Relaxed structures from a DFT study of F on C's site at the C core of the basal 30° Shockley partial in SiC (P63mc)

They can include metastable forms and reference structures, such as a clean host or a free molecule. Learned potentials proposed many of the starting structures, and made any amorphous part.

The defect in the dipole's cell (C447FSi448, charge -1), relaxed in r2SCAN:
896
Lattice="19.1785 -20.1684 -0.681 18.2296 20.1684 0.7312 0 0 12.3107" pbc="T T T"
C 15.357 -0.329 0.031
C 19.052 -2.834 0.146
Si 20.816 -2.201 0.124
Si 11.76 0.27 0.082
C 17.269 -17.957 0.196
Si 20.838 -17.336 0.2
C 20.895 -5.355 0.237
Si 19.102 -4.729 0.222
C 13.714 -2.847 0.241
C 24.432 -2.803 0.181
Si 15.466 -2.217 0.166
Si 26.208 -2.139 0.195
C 15.552 -15.433 0.288
C 20.889 -15.444 0.253
Si 19.116 -14.81 0.262
C 19.141 -12.914 0.292
C 24.501 -12.93 0.319
Si 15.584 -12.284 0.325
Si 20.927 -12.293 0.293
C 15.59 -10.399 0.323
C 20.932 -10.4 0.302
Si 17.366 -9.769 0.301
Si 22.715 -9.768 0.323
C 17.357 -7.876 0.281
C 22.705 -7.865 0.316
Si 15.575 -7.252 0.295
Si 20.917 -7.246 0.281
C 15.551 -5.368 0.262
Si 13.764 -4.739 0.3
Si 24.472 -4.699 0.276
C 13.805 -12.9 0.365
C 10.256 -10.387 0.431
C 26.288 -10.409 0.386
Si 12.034 -9.765 0.376
C 12.029 -7.884 0.356
Si 10.25 -7.269 0.42
Si 26.284 -7.216 0.393
C 10.245 -5.399 0.433
C 26.279 -5.303 0.358
Si 28.071 -9.774 0.453
C 28.065 -7.859 0.479
Si 8.472 -4.779 0.524
Si 29.893 -4.701 0.545
Si 10.219 -2.248 0.483
C 10.215 -0.462 0.483
C 31.67 -5.351 0.6
C 8.467 -2.915 0.592
C 29.938 -2.802 0.605
C 3.205 -2.849 0.681
Si 4.985 -2.226 0.673
Si 31.751 -2.192 0.693
C 5.065 -0.333 0.765
C 31.879 -0.297 0.84
Si 8.634 0.245 0.752
Si 3.324 0.308 0.786
Si 35.419 0.321 0.843
Si 30.142 0.344 0.912
C 3.426 2.199 0.88
C 8.817 2.135 1.018
C 30.203 2.243 1.027
Si 7.045 2.787 0.954
Si 33.74 2.847 0.965
C 7.084 4.687 1.005
Si 5.305 5.334 0.971
Si 7.114 7.851 1.043
Si 28.481 2.973 1.143
Si 10.699 5.283 1.125
Si 32.018 5.378 1.071
C 10.692 7.206 1.126
C 28.492 4.828 1.165
Si 26.712 5.422 1.241
C 26.709 7.298 1.234
Si 12.473 7.851 1.208
Si 28.488 7.91 1.175
C 12.464 9.754 1.218
Si 24.925 10.399 1.234
C 24.924 12.276 1.234
C 25.002 2.252 1.314
Si 12.528 2.779 1.347
C 12.505 4.684 1.258
C 23.186 4.752 1.32
Si 16.081 5.349 1.322
Si 21.408 5.372 1.339
C 16.056 7.247 1.282
C 21.386 7.263 1.309
Si 17.83 7.876 1.303
Si 23.155 7.896 1.286
C 17.818 9.765 1.294
C 23.149 9.774 1.271
Si 14.247 10.389 1.263
Si 19.596 10.398 1.296
C 14.251 12.291 1.285
C 19.6 12.29 1.306
Si 12.47 12.921 1.251
Si 17.825 12.914 1.314
Si 23.155 12.906 1.28
C 17.848 14.803 1.346
C 23.165 14.784 1.317
Si 16.078 15.438 1.344
Si 21.404 15.428 1.349
Si 25.076 0.352 1.434
C 14.355 2.19 1.413
C 19.712 2.215 1.42
Si 17.923 2.835 1.416
Si 23.227 2.864 1.368
C 17.871 4.726 1.352
C 16.127 17.333 1.406
Si 17.918 17.963 1.425
C 18.051 -0.322 1.546
C 23.346 -0.299 1.519
Si 19.803 0.319 1.517
C 17.998 19.858 1.503
Si 14.474 0.292 1.581
C 19.929 -17.959 1.726
Si 18.167 -17.329 1.744
C 16.386 -2.843 1.708
C 21.731 -2.825 1.686
Si 18.142 -2.21 1.667
Si 23.501 -2.184 1.684
C 12.741 -0.357 1.659
C 18.215 -15.438 1.797
Si 16.447 -14.803 1.826
Si 21.792 -14.816 1.803
C 21.818 -12.917 1.831
Si 18.252 -12.289 1.835
C 18.259 -10.401 1.839
Si 20.038 -9.769 1.838
C 14.695 -7.882 1.845
C 20.028 -7.873 1.822
Si 18.244 -7.252 1.813
C 18.221 -5.364 1.772
C 23.581 -5.338 1.817
Si 16.434 -4.735 1.782
Si 21.781 -4.72 1.77
C 27.206 -2.723 1.815
Si 12.832 -2.231 1.799
C 16.47 -12.911 1.855
Si 12.923 -12.27 1.915
Si 23.607 -12.298 1.854
C 12.926 -10.394 1.907
C 23.61 -10.399 1.871
Si 14.702 -9.769 1.867
Si 25.394 -9.766 1.915
C 25.387 -7.852 1.921
Si 12.915 -7.264 1.883
Si 23.596 -7.235 1.86
C 12.902 -5.389 1.864
Si 27.189 -4.657 1.904
Si 9.363 -9.769 1.978
C 9.36 -7.895 1.967
Si 7.585 -7.276 2.033
Si 28.964 -7.227 2.036
Si 11.123 -4.769 1.964
C 11.097 -2.893 2.002
C 7.587 -5.408 2.065
C 28.973 -5.32 2.053
Si 5.829 -4.753 2.122
Si 29.05 -2.16 2.145
Si 32.579 -4.723 2.163
C 5.851 -2.865 2.19
C 32.628 -2.825 2.231
Si 2.339 -2.21 2.229
Si 7.634 -2.249 2.156
Si 34.428 -2.201 2.272
C 7.719 -0.36 2.28
C 2.413 -0.315 2.306
Si 0.664 0.318 2.325
Si 5.978 0.287 2.319
Si 27.636 0.55 2.348
C 34.518 -0.306 2.371
Si 32.761 0.33 2.406
Si 4.338 2.82 2.441
C 29.274 -0.294 2.456
C 6.107 2.179 2.461
C 32.845 2.22 2.499
C 4.39 4.714 2.495
Si 9.773 2.718 2.62
Si 31.093 2.863 2.568
C 9.793 4.644 2.633
C 31.126 4.752 2.616
Si 8.002 5.302 2.565
C 8.009 7.218 2.589
C 27.622 2.369 2.706
Si 29.371 5.422 2.696
C 29.376 7.298 2.706
Si 9.794 7.842 2.655
C 9.787 9.752 2.682
Si 11.568 10.391 2.747
Si 25.854 2.918 2.824
C 25.83 4.791 2.798
Si 13.399 5.328 2.795
Si 24.056 5.397 2.844
C 13.379 7.232 2.76
C 18.724 7.255 2.848
C 24.044 7.281 2.822
Si 15.156 7.866 2.809
Si 20.495 7.884 2.846
Si 25.819 7.905 2.78
C 15.144 9.76 2.808
C 20.485 9.768 2.833
C 25.815 9.777 2.764
Si 16.925 10.394 2.831
Si 22.261 10.401 2.815
C 11.568 12.3 2.774
C 16.929 12.291 2.847
C 22.263 12.286 2.821
Si 15.151 12.915 2.834
Si 20.492 12.913 2.847
C 11.608 2.132 2.88
C 22.363 2.229 2.925
Si 15.249 2.824 2.935
Si 20.584 2.847 2.944
C 15.199 4.717 2.861
C 20.533 4.735 2.889
Si 18.75 5.361 2.884
C 15.174 14.807 2.867
C 20.509 14.798 2.881
Si 18.744 15.435 2.896
C 26.055 -0.249 2.988
Si 22.449 0.334 3.037
C 17.052 2.208 2.965
C 18.786 17.328 2.955
C 15.437 -0.333 3.107
C 20.704 -0.313 3.076
Si 17.167 0.312 3.072
C 19.05 -2.835 3.223
Si 15.498 -2.22 3.243
Si 20.814 -2.201 3.202
Si 11.773 0.233 3.211
C 17.269 -17.956 3.274
Si 20.834 -17.333 3.28
C 20.886 -15.442 3.332
Si 19.114 -14.809 3.341
C 15.566 -5.377 3.34
C 20.894 -5.356 3.316
Si 19.102 -4.729 3.299
C 13.758 -2.872 3.32
C 24.448 -2.79 3.257
Si 26.235 -2.12 3.279
C 15.553 -15.432 3.365
C 13.806 -12.901 3.444
C 19.14 -12.913 3.371
C 24.5 -12.927 3.395
Si 15.585 -12.286 3.403
Si 20.926 -12.292 3.372
C 15.592 -10.403 3.401
C 20.931 -10.4 3.381
Si 17.369 -9.771 3.379
Si 22.714 -9.767 3.403
C 12.032 -7.892 3.434
C 17.362 -7.88 3.358
C 22.704 -7.865 3.395
Si 15.582 -7.26 3.373
Si 20.916 -7.247 3.36
C 26.281 -5.303 3.435
Si 13.785 -4.757 3.378
Si 24.478 -4.693 3.353
C 10.255 -10.387 3.51
C 26.288 -10.408 3.465
Si 12.036 -9.77 3.454
Si 28.071 -9.773 3.53
Si 10.249 -7.286 3.495
Si 26.284 -7.216 3.47
C 10.243 -5.425 3.507
C 28.066 -7.859 3.556
Si 8.472 -4.791 3.598
Si 29.891 -4.702 3.628
Si 10.232 -2.326 3.603
C 31.67 -5.351 3.678
C 8.468 -2.921 3.667
C 29.934 -2.804 3.695
Si 4.984 -2.223 3.742
C 3.205 -2.848 3.753
Si 31.746 -2.188 3.778
C 5.048 -0.329 3.83
C 31.859 -0.293 3.936
Si 8.577 0.249 3.863
Si 3.311 0.31 3.857
Si 35.421 0.322 3.922
Si 30.102 0.352 4.007
C 3.419 2.202 3.96
Si 7.035 2.794 4.033
Si 33.74 2.848 4.042
Si 5.301 5.337 4.049
C 10.214 -0.515 4.143
C 8.812 2.132 4.097
C 30.205 2.241 4.111
C 7.083 4.691 4.083
Si 32.019 5.378 4.149
Si 7.113 7.854 4.122
Si 28.476 2.929 4.23
C 28.487 4.804 4.246
Si 10.703 5.291 4.198
C 10.694 7.21 4.203
C 12.51 4.688 4.323
Si 26.714 5.416 4.32
C 26.71 7.295 4.312
Si 12.475 7.853 4.282
Si 28.487 7.911 4.253
C 12.465 9.754 4.294
C 23.149 9.774 4.348
Si 14.248 10.389 4.34
Si 24.926 10.399 4.311
C 24.925 12.277 4.31
Si 12.47 12.921 4.328
C 25.001 2.261 4.389
Si 12.543 2.789 4.403
Si 23.228 2.865 4.443
C 17.873 4.728 4.429
C 23.185 4.753 4.398
Si 16.084 5.352 4.397
Si 21.407 5.372 4.417
C 16.056 7.249 4.358
C 21.385 7.263 4.387
Si 17.83 7.876 4.381
Si 23.155 7.896 4.363
C 17.818 9.765 4.372
Si 19.596 10.398 4.374
C 14.251 12.291 4.363
C 19.6 12.29 4.384
Si 17.825 12.914 4.392
Si 23.155 12.906 4.355
C 17.847 14.803 4.425
C 23.165 14.786 4.388
Si 16.078 15.437 4.422
Si 21.403 15.429 4.424
Si 25.114 0.369 4.495
C 14.372 2.194 4.477
C 19.718 2.216 4.498
Si 17.93 2.838 4.492
C 16.126 17.333 4.483
Si 17.916 17.963 4.503
C 18.071 -0.321 4.632
C 23.364 -0.29 4.581
Si 14.549 0.297 4.619
Si 19.814 0.32 4.6
C 17.998 19.859 4.583
C 12.857 -0.366 4.678
C 19.93 -17.96 4.807
Si 18.167 -17.329 4.823
Si 21.782 -4.718 4.847
C 16.395 -2.845 4.794
C 21.733 -2.821 4.762
Si 18.15 -2.209 4.75
Si 23.505 -2.176 4.756
C 18.215 -15.439 4.876
Si 16.447 -14.804 4.905
Si 21.792 -14.815 4.881
C 16.47 -12.91 4.935
C 21.818 -12.916 4.909
Si 18.252 -12.289 4.915
Si 23.608 -12.3 4.933
C 18.259 -10.401 4.919
C 23.61 -10.401 4.95
Si 14.706 -9.773 4.945
Si 20.038 -9.77 4.917
C 14.704 -7.891 4.922
C 20.029 -7.874 4.901
Si 18.245 -7.253 4.892
Si 23.597 -7.234 4.937
C 12.926 -5.417 4.941
C 18.224 -5.365 4.853
C 23.581 -5.338 4.892
Si 16.437 -4.737 4.862
C 27.197 -2.733 4.896
Si 12.875 -2.257 4.858
Si 12.924 -12.27 4.993
C 12.927 -10.393 4.987
Si 25.395 -9.766 4.994
C 25.387 -7.852 4.999
Si 12.927 -7.28 4.96
Si 11.15 -4.831 5.028
Si 27.187 -4.661 4.982
C 11.169 -3.006 5.036
Si 9.364 -9.767 5.06
C 9.362 -7.89 5.051
Si 7.584 -7.277 5.111
Si 28.963 -7.229 5.114
C 7.584 -5.409 5.139
C 28.971 -5.324 5.131
Si 5.823 -4.758 5.197
Si 32.58 -4.724 5.24
Si 7.599 -2.253 5.22
Si 29.021 -2.149 5.224
C 5.835 -2.874 5.259
C 32.633 -2.829 5.307
Si 2.343 -2.21 5.307
Si 34.43 -2.201 5.349
C 7.612 -0.363 5.331
C 2.422 -0.316 5.389
C 34.525 -0.306 5.447
Si 0.668 0.317 5.406
Si 5.926 0.294 5.394
C 29.161 -0.263 5.517
Si 32.773 0.331 5.475
C 6.1 2.183 5.538
Si 4.335 2.825 5.52
C 32.848 2.222 5.577
Si 31.097 2.865 5.643
C 4.389 4.716 5.573
Si 8.008 5.3 5.643
Si 9.803 2.727 5.689
C 9.803 4.647 5.707
C 31.127 4.754 5.694
C 8.011 7.216 5.667
Si 9.795 7.842 5.734
C 27.593 2.373 5.779
Si 29.372 5.424 5.765
C 13.379 7.236 5.835
C 29.377 7.299 5.781
C 9.788 9.751 5.76
C 25.816 9.778 5.841
Si 11.569 10.39 5.825
C 10.257 -0.506 5.864
C 11.658 2.162 5.943
Si 25.839 2.929 5.899
C 15.201 4.72 5.936
C 25.824 4.798 5.878
Si 13.403 5.334 5.866
Si 24.053 5.4 5.922
C 18.723 7.255 5.927
C 24.043 7.283 5.9
Si 15.157 7.867 5.886
Si 20.495 7.884 5.924
Si 25.818 7.905 5.857
C 15.144 9.76 5.885
C 20.485 9.769 5.911
Si 16.925 10.394 5.909
Si 22.262 10.401 5.892
C 11.568 12.299 5.852
C 16.929 12.29 5.925
C 22.264 12.287 5.897
Si 15.151 12.914 5.912
Si 20.493 12.913 5.924
C 15.175 14.806 5.945
C 25.949 -0.286 6.045
C 17.058 2.21 6.04
C 22.366 2.229 6.004
Si 15.259 2.83 6.005
Si 20.585 2.847 6.024
C 20.533 4.735 5.968
Si 18.75 5.361 5.963
C 20.51 14.799 5.958
Si 18.745 15.435 5.973
C 18.787 17.329 6.032
Si 11.903 0.269 6.126
Si 22.462 0.334 6.11
Si 27.59 0.554 6.142
C 15.451 -0.33 6.181
C 20.714 -0.311 6.159
Si 17.179 0.314 6.152
C 19.054 -2.833 6.305
C 24.431 -2.802 6.336
Si 15.5 -2.217 6.326
Si 20.818 -2.2 6.282
C 17.268 -17.957 6.353
Si 20.839 -17.337 6.36
C 15.552 -15.433 6.444
C 20.89 -15.445 6.411
Si 19.116 -14.81 6.42
C 19.142 -12.914 6.449
C 17.36 -7.878 6.438
Si 20.917 -7.246 6.438
C 15.561 -5.371 6.421
C 20.896 -5.355 6.394
Si 19.103 -4.728 6.379
Si 24.472 -4.699 6.432
C 13.748 -2.858 6.412
Si 26.207 -2.139 6.35
C 13.805 -12.9 6.523
C 24.505 -12.935 6.473
Si 15.584 -12.284 6.483
Si 20.928 -12.294 6.451
C 15.591 -10.4 6.482
C 20.932 -10.401 6.46
C 26.289 -10.411 6.543
Si 12.035 -9.766 6.534
Si 17.367 -9.77 6.458
Si 22.715 -9.769 6.482
C 12.03 -7.885 6.514
C 22.705 -7.865 6.473
Si 15.579 -7.255 6.451
Si 26.284 -7.216 6.549
C 26.279 -5.303 6.514
Si 13.778 -4.746 6.46
Si 10.25 -2.298 6.502
C 10.256 -10.387 6.588
Si 28.071 -9.774 6.609
C 28.066 -7.859 6.634
Si 10.251 -7.272 6.583
C 10.248 -5.401 6.593
Si 8.475 -4.783 6.663
Si 29.893 -4.701 6.701
C 8.483 -2.912 6.707
C 31.67 -5.352 6.755
C 3.207 -2.849 6.831
C 29.938 -2.803 6.761
Si 4.987 -2.226 6.819
Si 31.751 -2.192 6.849
Si 8.681 0.23 6.775
C 5.068 -0.335 6.927
Si 3.325 0.306 6.949
C 31.878 -0.297 6.996
Si 35.418 0.321 7.001
C 3.428 2.197 7.041
Si 30.142 0.344 7.068
Si 7.063 2.771 7.104
Si 33.739 2.847 7.121
Si 5.311 5.327 7.126
C 8.857 2.107 7.153
C 30.203 2.243 7.183
C 7.096 4.674 7.159
Si 32.018 5.378 7.228
Si 7.116 7.849 7.201
Si 28.481 2.973 7.299
C 28.492 4.828 7.32
Si 10.704 5.286 7.281
C 10.693 7.206 7.283
Si 28.488 7.909 7.331
C 12.517 4.706 7.4
Si 26.711 5.422 7.397
C 16.055 7.248 7.437
C 26.709 7.298 7.39
Si 12.474 7.85 7.361
Si 23.155 7.896 7.442
C 12.464 9.752 7.372
C 17.818 9.765 7.45
C 23.149 9.774 7.426
Si 14.248 10.389 7.418
Si 24.925 10.399 7.388
C 14.251 12.29 7.441
C 24.924 12.277 7.387
Si 12.47 12.921 7.406
Si 23.154 12.906 7.433
C 14.384 2.204 7.548
C 25.002 2.252 7.47
Si 12.569 2.822 7.471
Si 23.227 2.865 7.525
C 17.87 4.727 7.509
C 23.185 4.752 7.477
Si 16.081 5.351 7.477
Si 21.407 5.372 7.496
C 21.385 7.263 7.465
Si 17.829 7.876 7.459
Si 19.596 10.398 7.451
C 19.6 12.29 7.462
Si 17.825 12.914 7.469
C 17.848 14.803 7.502
C 23.165 14.785 7.466
Si 16.078 15.437 7.5
Si 21.404 15.428 7.502
Si 25.075 0.352 7.591
C 19.714 2.216 7.577
Si 17.926 2.838 7.573
C 16.126 17.333 7.562
Si 17.917 17.963 7.582
C 12.834 -0.331 7.706
C 18.062 -0.318 7.719
C 23.346 -0.299 7.678
Si 14.551 0.31 7.677
Si 19.81 0.32 7.683
C 17.996 19.858 7.662
C 21.731 -2.824 7.844
Si 18.148 -2.207 7.831
Si 23.501 -2.183 7.84
C 19.931 -17.962 7.884
Si 18.168 -17.33 7.9
C 18.222 -5.363 7.931
Si 16.435 -4.733 7.942
Si 21.781 -4.72 7.927
C 16.39 -2.84 7.877
Si 12.836 -2.211 7.941
C 18.216 -15.44 7.953
Si 16.448 -14.804 7.983
Si 21.801 -14.824 7.959
C 16.471 -12.91 8.013
C 21.823 -12.923 7.987
Si 18.253 -12.289 7.992
Si 23.613 -12.307 8.011
C 18.258 -10.401 7.996
C 23.612 -10.405 8.027
Si 14.698 -9.762 8.023
Si 20.038 -9.769 7.995
C 14.688 -7.872 8
C 20.028 -7.873 7.979
Si 18.244 -7.25 7.97
Si 12.905 -7.247 8.039
Si 23.597 -7.235 8.016
C 12.884 -5.359 8.02
C 23.581 -5.338 7.973
C 27.206 -2.723 7.971
Si 12.923 -12.269 8.072
C 12.925 -10.391 8.065
Si 9.364 -9.766 8.136
Si 25.395 -9.768 8.072
C 9.36 -7.89 8.127
C 25.387 -7.853 8.077
Si 11.101 -4.71 8.117
Si 27.189 -4.657 8.059
C 11.053 -2.769 8.135
Si 7.584 -7.275 8.185
Si 28.964 -7.228 8.191
C 7.587 -5.406 8.21
C 28.974 -5.32 8.208
Si 5.828 -4.757 8.272
Si 32.579 -4.723 8.319
C 5.85 -2.872 8.329
Si 7.635 -2.277 8.282
Si 29.05 -2.161 8.301
C 32.628 -2.826 8.387
Si 2.345 -2.212 8.384
Si 34.428 -2.201 8.428
C 7.815 -0.403 8.379
C 2.418 -0.318 8.465
C 34.517 -0.306 8.527
F 10.482 0.08 8.476
Si 0.667 0.316 8.482
Si 6.044 0.262 8.459
Si 27.636 0.55 8.503
C 29.274 -0.294 8.612
Si 32.761 0.33 8.562
C 6.143 2.152 8.612
Si 4.361 2.804 8.597
C 4.404 4.7 8.65
C 32.844 2.22 8.655
Si 31.093 2.863 8.724
Si 8.014 5.285 8.723
C 8.012 7.206 8.745
Si 9.817 2.692 8.777
C 9.804 4.625 8.79
C 31.125 4.752 8.772
Si 9.795 7.84 8.812
C 9.787 9.75 8.837
C 27.622 2.369 8.861
Si 29.371 5.422 8.852
C 13.379 7.236 8.916
C 29.377 7.299 8.862
Si 25.819 7.906 8.935
C 25.816 9.779 8.919
Si 11.569 10.389 8.903
C 11.568 12.298 8.93
C 11.703 2.223 9.029
Si 25.854 2.918 8.98
C 15.197 4.718 9.019
C 20.531 4.736 9.046
C 25.83 4.791 8.954
Si 13.401 5.337 8.955
Si 18.748 5.361 9.041
Si 24.057 5.398 9
C 18.723 7.255 9.005
C 24.045 7.282 8.978
Si 15.156 7.867 8.966
Si 20.495 7.884 9.002
C 15.144 9.76 8.963
C 20.485 9.769 8.988
Si 16.925 10.394 8.987
Si 22.261 10.401 8.97
C 16.929 12.291 9.003
C 22.264 12.287 8.975
Si 15.151 12.914 8.99
Si 20.493 12.913 9.002
C 15.174 14.807 9.023
C 20.511 14.799 9.035
C 26.056 -0.248 9.144
Si 11.972 0.384 9.144
C 17.046 2.209 9.122
C 22.361 2.229 9.083
Si 15.249 2.829 9.093
Si 20.581 2.847 9.103
Si 18.746 15.435 9.051
C 18.789 17.328 9.11
C 20.703 -0.312 9.241
Si 17.148 0.313 9.238
Si 22.449 0.334 9.197
C 15.396 -0.323 9.27
C 17.269 -17.957 9.429
Si 20.843 -17.34 9.433
C 19.05 -2.833 9.385
C 24.449 -2.79 9.413
Si 15.48 -2.213 9.402
Si 20.814 -2.2 9.361
Si 26.236 -2.12 9.434
C 15.553 -15.433 9.521
C 20.892 -15.448 9.487
Si 19.118 -14.812 9.496
C 19.143 -12.915 9.526
Si 20.929 -12.295 9.526
C 20.932 -10.402 9.536
Si 17.366 -9.768 9.534
C 17.356 -7.875 9.514
Si 15.574 -7.25 9.529
Si 20.916 -7.246 9.516
C 15.552 -5.366 9.496
C 20.894 -5.355 9.473
Si 13.768 -4.734 9.536
Si 19.101 -4.728 9.457
Si 24.478 -4.693 9.509
C 13.725 -2.844 9.481
C 13.806 -12.9 9.599
C 24.51 -12.945 9.551
Si 15.584 -12.282 9.558
C 15.589 -10.397 9.557
C 26.289 -10.412 9.62
Si 12.033 -9.762 9.609
Si 22.715 -9.769 9.558
C 12.027 -7.879 9.589
C 22.704 -7.867 9.55
Si 10.249 -7.263 9.649
Si 26.284 -7.217 9.625
C 26.282 -5.303 9.59
C 10.256 -10.384 9.665
Si 28.071 -9.775 9.686
C 28.066 -7.86 9.711
C 10.236 -5.389 9.658
C 31.67 -5.352 9.833
Si 8.457 -4.791 9.755
Si 29.891 -4.702 9.783
C 8.408 -2.942 9.827
Si 10.096 -2.178 9.792
C 3.213 -2.849 9.907
C 29.934 -2.804 9.851
Si 4.998 -2.23 9.895
Si 31.746 -2.188 9.933
C 5.088 -0.339 9.972
Si 3.337 0.303 10.006
C 31.858 -0.293 10.092
Si 8.736 0.018 10.058
Si 35.421 0.321 10.077
C 3.433 2.193 10.113
Si 30.101 0.353 10.163
Si 7.094 2.718 10.188
Si 33.74 2.847 10.197
C 7.113 4.643 10.238
Si 5.322 5.311 10.204
C 8.915 2.002 10.253
C 30.205 2.241 10.267
Si 32.019 5.378 10.304
Si 7.117 7.847 10.278
Si 28.476 2.929 10.385
C 28.487 4.804 10.402
Si 10.702 5.287 10.362
C 10.692 7.207 10.36
Si 12.474 7.85 10.441
Si 28.487 7.912 10.409
C 25.001 2.261 10.544
C 12.512 4.711 10.493
Si 26.714 5.417 10.475
C 16.054 7.247 10.516
C 21.386 7.264 10.542
C 26.711 7.296 10.467
Si 17.829 7.876 10.537
Si 23.155 7.897 10.519
C 12.464 9.753 10.451
C 17.818 9.765 10.528
C 23.149 9.775 10.503
Si 14.248 10.389 10.496
Si 19.596 10.398 10.529
Si 24.926 10.402 10.466
C 14.251 12.29 10.518
C 19.601 12.29 10.54
C 24.926 12.28 10.465
Si 12.47 12.921 10.484
Si 17.826 12.914 10.547
Si 23.156 12.907 10.511
C 23.167 14.786 10.543
C 14.357 2.198 10.639
Si 12.553 2.827 10.592
Si 23.228 2.866 10.599
C 17.869 4.726 10.587
C 23.185 4.753 10.553
Si 16.079 5.35 10.558
Si 21.407 5.373 10.573
C 17.848 14.803 10.58
Si 16.078 15.437 10.577
Si 21.406 15.429 10.579
C 16.128 17.332 10.639
C 23.366 -0.291 10.737
Si 25.115 0.369 10.651
C 19.709 2.215 10.656
Si 17.92 2.836 10.653
Si 17.919 17.962 10.659
C 17.999 19.857 10.738
C 12.649 -0.338 10.792
C 18.045 -0.32 10.795
Si 14.447 0.3 10.775
Si 19.799 0.319 10.76
C 21.735 -2.822 10.918
Si 18.139 -2.209 10.907
Si 23.506 -2.176 10.912
C 19.933 -17.962 10.959
Si 18.169 -17.331 10.977
C 18.216 -15.44 11.03
Si 21.798 -14.82 11.034
Si 18.241 -7.25 11.046
C 18.218 -5.362 11.007
C 23.582 -5.338 11.047
Si 16.429 -4.731 11.018
Si 21.783 -4.719 11.003
C 16.379 -2.838 10.95
Si 12.797 -2.23 11.006
Si 16.447 -14.804 11.059
C 16.47 -12.91 11.089
C 21.821 -12.92 11.064
Si 12.923 -12.268 11.148
Si 18.252 -12.289 11.069
Si 23.612 -12.305 11.086
C 12.925 -10.39 11.14
C 18.258 -10.4 11.072
C 23.611 -10.404 11.102
Si 14.7 -9.765 11.1
Si 20.037 -9.769 11.071
Si 25.395 -9.767 11.148
C 14.692 -7.877 11.077
C 20.026 -7.873 11.056
Si 12.911 -7.256 11.115
Si 23.597 -7.235 11.091
C 12.893 -5.379 11.094
Si 27.187 -4.661 11.137
C 27.197 -2.733 11.052
Si 9.365 -9.762 11.212
C 9.363 -7.884 11.201
C 25.388 -7.852 11.153
Si 11.11 -4.758 11.184
C 11.074 -2.891 11.21
Si 7.584 -7.276 11.269
Si 28.963 -7.229 11.269
C 7.582 -5.41 11.303
C 28.971 -5.324 11.287
Si 5.821 -4.762 11.357
Si 32.58 -4.725 11.395
C 5.824 -2.882 11.428
Si 7.587 -2.27 11.411
Si 29.021 -2.149 11.38
C 32.634 -2.829 11.462
Si 2.349 -2.212 11.461
Si 34.431 -2.201 11.503
C 7.652 -0.394 11.524
C 2.432 -0.317 11.536
Si 5.963 0.277 11.544
C 34.524 -0.306 11.601
Si 0.674 0.315 11.557
Si 32.773 0.331 11.63
C 29.162 -0.263 11.673
C 6.119 2.166 11.69
C 32.848 2.221 11.732
Si 4.35 2.814 11.671
C 4.397 4.707 11.727
Si 31.097 2.865 11.798
C 31.127 4.754 11.848
Si 8.012 5.288 11.799
C 8.011 7.209 11.822
C 27.593 2.373 11.934
Si 9.806 2.694 11.862
C 9.8 4.632 11.864
Si 29.373 5.424 11.92
C 29.377 7.3 11.935
Si 9.794 7.84 11.889
C 9.787 9.75 11.915
C 25.824 4.798 12.033
Si 13.397 5.334 12.04
C 13.378 7.236 11.998
Si 15.156 7.867 12.044
Si 25.819 7.907 12.012
C 15.144 9.76 12.041
C 25.816 9.78 11.996
Si 11.568 10.389 11.981
Si 22.262 10.401 12.048
C 11.568 12.298 12.008
C 11.642 2.165 12.11
Si 25.84 2.929 12.054
C 15.194 4.714 12.098
C 20.533 4.735 12.122
Si 18.75 5.361 12.118
Si 24.054 5.401 12.077
C 18.724 7.255 12.082
C 24.044 7.284 12.055
Si 20.495 7.884 12.079
C 20.486 9.769 12.066
Si 16.925 10.394 12.064
C 16.93 12.29 12.08
C 22.265 12.288 12.053
Si 15.151 12.914 12.067
Si 20.494 12.914 12.08
C 15.176 14.806 12.1
C 20.512 14.799 12.113
Si 18.747 15.435 12.129
C 25.95 -0.286 12.2
C 17.039 2.206 12.201
C 22.365 2.229 12.159
Si 15.239 2.82 12.178
Si 20.583 2.846 12.179
C 18.791 17.329 12.187
C 20.711 -0.313 12.31
Si 17.124 0.31 12.308
Si 22.46 0.334 12.263
Si 27.591 0.554 12.297
